Relaxed crystal structures

Y8TiN6 (R-3), relaxed in r2SCAN:
{"group": "R-3", "cell": {"a": 5.965, "c": 25.663}, "sites": [["Y", "6c", 0, 0, 0.3334], ["Y", "18f", 0.0002, 0.3324, 0.8974], ["Ti", "3a", 0, 0, 0], ["N", "18f", 0.0001, 0.3218, 0.0532]]}

Y8TiN6 (R-3), relaxed in PBEsol:
{"group": "R-3", "cell": {"a": 5.908, "c": 25.407}, "sites": [["Y", "6c", 0, 0, 0.3334], ["Y", "18f", 0.0003, 0.3332, 0.8973], ["Ti", "3a", 0, 0, 0], ["N", "18f", 0.0001, 0.3206, 0.0532]]}

Sc8HfN6 (R-3), relaxed in r2SCAN:
{"group": "R-3", "cell": {"a": 5.562, "c": 23.717}, "sites": [["Sc", "6c", 0, 0, 0.3334], ["Sc", "18f", 0.0003, 0.3367, 0.8952], ["Hf", "3a", 0, 0, 0], ["N", "18f", 0.0001, 0.33, 0.0559]]}

Sc8TiN6 (R-3), relaxed in r2SCAN:
{"group": "R-3", "cell": {"a": 5.521, "c": 23.524}, "sites": [["Sc", "6c", 0, 0, 0.3334], ["Sc", "18f", 0.0003, 0.3342, 0.8961], ["Ti", "3a", 0, 0, 0], ["N", "18f", 0.0001, 0.3285, 0.0552]]}

Y8ZrN6 (R-3), relaxed in r2SCAN:
{"group": "R-3", "cell": {"a": 5.999, "c": 25.848}, "sites": [["Y", "6c", 0, 0, 0.3334], ["Y", "18f", 0.0003, 0.3349, 0.8967], ["Zr", "3a", 0, 0, 0], ["N", "18f", 0.0001, 0.3237, 0.0539]]}
